Relaxed structures from a DFT study of Hf(N(CH3)2)(NH3) adsorbed on Hf/N-terminated HfN(100)

They can include metastable forms and reference structures, such as a clean host or a free molecule. Learned potentials proposed many of the starting structures, and made any amorphous part.

A slab (C2H9Hf41N42), relaxed in rev-vdW-DF2 with the first 40 atoms held:
94
Lattice="10.1277 0 0 0 10.1277 0 0 0 25" pbc="T T F"
N 0.01 0 6
Hf 5.074 0 6
N 3.048 1.013 6
Hf 8.112 1.013 6
Hf 1.023 2.026 6
N 6.087 2.026 6
Hf 4.061 3.038 6
N 9.125 3.038 6
N 2.035 4.051 6
Hf 7.099 4.051 6
Hf 0.01 5.064 6
N 5.074 5.064 6
Hf 3.048 6.077 6
N 8.112 6.077 6
N 1.023 7.089 6
Hf 6.087 7.089 6
N 4.061 8.102 6
Hf 9.125 8.102 6
Hf 2.035 9.115 6
N 7.099 9.115 6
Hf 0.01 0 8.265
N 5.074 0 8.265
Hf 3.048 1.013 8.265
N 8.112 1.013 8.265
N 1.023 2.026 8.265
Hf 6.087 2.026 8.265
N 4.061 3.038 8.265
Hf 9.125 3.038 8.265
Hf 2.035 4.051 8.265
N 7.099 4.051 8.265
N 0.01 5.064 8.265
Hf 5.074 5.064 8.265
N 3.048 6.077 8.265
Hf 8.112 6.077 8.265
Hf 1.023 7.089 8.265
N 6.087 7.089 8.265
Hf 4.061 8.102 8.265
N 9.125 8.102 8.265
N 2.035 9.115 8.265
Hf 7.099 9.115 8.265
Hf 8.113 1.015 10.525
Hf 1.03 2.036 10.523
Hf 4.057 3.054 10.518
Hf 7.09 4.054 10.521
Hf 0.038 5.07 10.524
N 1.016 7.089 10.545
Hf 6.068 7.086 10.517
Hf 9.143 8.095 10.523
Hf 2.044 9.087 10.525
Hf 5.072 10.115 10.52
N 0.018 0 10.55
N 3.051 1.007 10.565
N 6.081 2.023 10.559
N 9.127 3.046 10.554
N 2.041 4.049 10.58
N 5.069 5.067 10.584
Hf 3.045 6.078 10.627
N 8.115 6.076 10.56
N 4.06 8.101 10.582
N 7.106 9.108 10.558
Hf 0.004 0.011 12.697
Hf 3.056 1.009 12.708
Hf 6.1 2.017 12.715
Hf 9.113 3.025 12.706
Hf 8.113 6.072 12.704
Hf 7.115 9.127 12.706
N 4.076 2.99 12.783
Hf 2.029 4.008 12.826
N 7.113 4.048 12.848
Hf 5.115 5.04 12.8
N 10.107 5.051 12.788
N 3.047 6.075 12.81
Hf 1.006 7.102 12.833
N 6.135 7.106 12.781
Hf 4.099 8.123 12.826
N 9.114 8.107 12.829
N 2.028 9.146 12.789
N 5.082 0.002 12.854
N 8.119 1.01 12.854
N 1.028 2.014 12.856
Hf 3.035 6.069 14.937
N 1.08 7.062 15.141
H 0.084 5.21 15.4
H 1.943 8.981 15.392
H 9.163 6.654 15.605
H 0.159 8.93 15.612
C 0.052 6.237 15.791
C 1.111 8.381 15.789
H 4.998 4.91 16.338
N 4.225 5.407 16.824
H 0.187 6.207 16.892
H 1.228 8.294 16.889
H 4.651 6.162 17.377
H 3.776 4.736 17.462

A slab (C2H9Hf41N42), relaxed in rev-vdW-DF2 with the first 40 atoms held:
94
Lattice="10.1277 0 0 0 10.1277 0 0 0 25" pbc="T T F"
N 0.01 0 6
Hf 5.074 0 6
N 3.048 1.013 6
Hf 8.112 1.013 6
Hf 1.023 2.026 6
N 6.087 2.026 6
Hf 4.061 3.038 6
N 9.125 3.038 6
N 2.035 4.051 6
Hf 7.099 4.051 6
Hf 0.01 5.064 6
N 5.074 5.064 6
Hf 3.048 6.077 6
N 8.112 6.077 6
N 1.023 7.089 6
Hf 6.087 7.089 6
N 4.061 8.102 6
Hf 9.125 8.102 6
Hf 2.035 9.115 6
N 7.099 9.115 6
Hf 0.01 0 8.265
N 5.074 0 8.265
Hf 3.048 1.013 8.265
N 8.112 1.013 8.265
N 1.023 2.026 8.265
Hf 6.087 2.026 8.265
N 4.061 3.038 8.265
Hf 9.125 3.038 8.265
Hf 2.035 4.051 8.265
N 7.099 4.051 8.265
N 0.01 5.064 8.265
Hf 5.074 5.064 8.265
N 3.048 6.077 8.265
Hf 8.112 6.077 8.265
Hf 1.023 7.089 8.265
N 6.087 7.089 8.265
Hf 4.061 8.102 8.265
N 9.125 8.102 8.265
N 2.035 9.115 8.265
Hf 7.099 9.115 8.265
Hf 8.096 1.009 10.518
Hf 1.036 2.024 10.52
Hf 4.064 3.02 10.517
Hf 7.097 4.042 10.521
Hf 0.008 5.065 10.525
Hf 3.056 6.095 10.523
Hf 6.081 7.118 10.524
N 4.062 8.096 10.545
Hf 9.114 8.109 10.523
Hf 2.064 9.123 10.525
N 0.015 0.002 10.564
N 3.05 1.012 10.582
N 6.084 2.021 10.583
N 9.127 3.033 10.559
N 2.042 4.058 10.558
N 5.075 5.067 10.56
N 8.104 6.079 10.554
N 1.022 7.098 10.551
N 7.101 9.12 10.58
Hf 5.072 10.125 10.627
Hf 0.014 0.007 12.708
Hf 9.133 3.052 12.715
Hf 2.024 4.067 12.705
Hf 5.078 5.065 12.704
Hf 8.125 6.065 12.706
Hf 1.012 7.084 12.697
N 5.075 -0.001 12.81
N 8.16 1.028 12.783
Hf 3.027 1.051 12.825
Hf 6.11 2.066 12.8
N 4.044 3.087 12.78
N 7.103 4.065 12.848
N 3.043 6.066 12.829
N 6.1 7.059 12.788
Hf 4.049 8.086 12.833
N 2.004 9.108 12.789
Hf 7.142 9.109 12.826
N 1.021 2.034 12.854
N 0.013 5.071 12.854
N 9.137 8.108 12.856
Hf 5.079 10.116 14.937
N 4.087 8.161 15.141
H 5.941 7.167 15.402
H 2.17 9.025 15.393
H 4.498 6.115 15.604
H 2.219 7.241 15.612
C 4.913 7.132 15.791
C 2.769 8.193 15.789
H 6.169 1.997 16.325
N 5.745 1.186 16.817
H 4.942 7.267 16.892
H 2.857 8.308 16.89
H 6.479 0.761 17.4
H 5.003 1.553 17.428

A slab (C2H9Hf41N42), relaxed in rev-vdW-DF2 with the first 40 atoms held:
94
Lattice="10.1277 0 0 0 10.1277 0 0 0 25" pbc="T T F"
N 0.01 0 6
Hf 5.074 0 6
N 3.048 1.013 6
Hf 8.112 1.013 6
Hf 1.023 2.026 6
N 6.087 2.026 6
Hf 4.061 3.038 6
N 9.125 3.038 6
N 2.035 4.051 6
Hf 7.099 4.051 6
Hf 0.01 5.064 6
N 5.074 5.064 6
Hf 3.048 6.077 6
N 8.112 6.077 6
N 1.023 7.089 6
Hf 6.087 7.089 6
N 4.061 8.102 6
Hf 9.125 8.102 6
Hf 2.035 9.115 6
N 7.099 9.115 6
Hf 0.01 0 8.265
N 5.074 0 8.265
Hf 3.048 1.013 8.265
N 8.112 1.013 8.265
N 1.023 2.026 8.265
Hf 6.087 2.026 8.265
N 4.061 3.038 8.265
Hf 9.125 3.038 8.265
Hf 2.035 4.051 8.265
N 7.099 4.051 8.265
N 0.01 5.064 8.265
Hf 5.074 5.064 8.265
N 3.048 6.077 8.265
Hf 8.112 6.077 8.265
Hf 1.023 7.089 8.265
N 6.087 7.089 8.265
Hf 4.061 8.102 8.265
N 9.125 8.102 8.265
N 2.035 9.115 8.265
Hf 7.099 9.115 8.265
Hf 8.115 1.022 10.521
Hf 1.019 2.044 10.517
Hf 4.048 3.04 10.52
Hf 7.116 4.055 10.518
Hf 3.02 6.069 10.525
N 1.022 7.096 10.546
Hf 6.097 7.083 10.523
Hf 9.131 8.074 10.524
Hf 2.028 9.097 10.523
Hf 5.076 10.127 10.525
N 3.042 1.006 10.558
N 6.085 2.031 10.559
N 9.128 3.043 10.583
N 2.034 4.052 10.582
Hf 0.012 5.067 10.627
N 5.068 5.061 10.564
N 8.111 6.072 10.58
N 4.061 8.094 10.551
N 7.107 9.112 10.554
N 0.009 10.124 10.56
Hf 0.006 -0.001 12.704
Hf 3.06 0.997 12.706
Hf 6.078 2.012 12.715
Hf 5.07 5.056 12.708
Hf 4.072 8.108 12.697
Hf 7.087 9.126 12.706
N 8.109 0.999 12.848
N 1.039 1.977 12.78
Hf 9.101 2.998 12.8
Hf 2.056 4.013 12.825
N 7.051 4.036 12.783
N 0.008 5.064 12.81
N 3.08 6.084 12.789
Hf 8.069 6.082 12.826
Hf 1.035 7.106 12.834
N 9.112 8.132 12.788
N 2.041 9.126 12.829
N 4.063 3.03 12.854
N 6.075 7.083 12.856
N 5.071 10.121 12.854
Hf 0.004 5.075 14.937
N 0.995 7.031 15.141
H 2.914 6.17 15.393
H 9.268 8.024 15.401
H 2.862 7.953 15.614
H 0.583 9.076 15.605
C 2.313 7 15.79
C 0.169 8.059 15.791
H 9.014 3.083 16.329
N 9.475 3.875 16.819
H 2.225 6.884 16.89
H 0.139 7.923 16.892
H 0.1 3.478 17.397
H 8.774 4.309 17.434
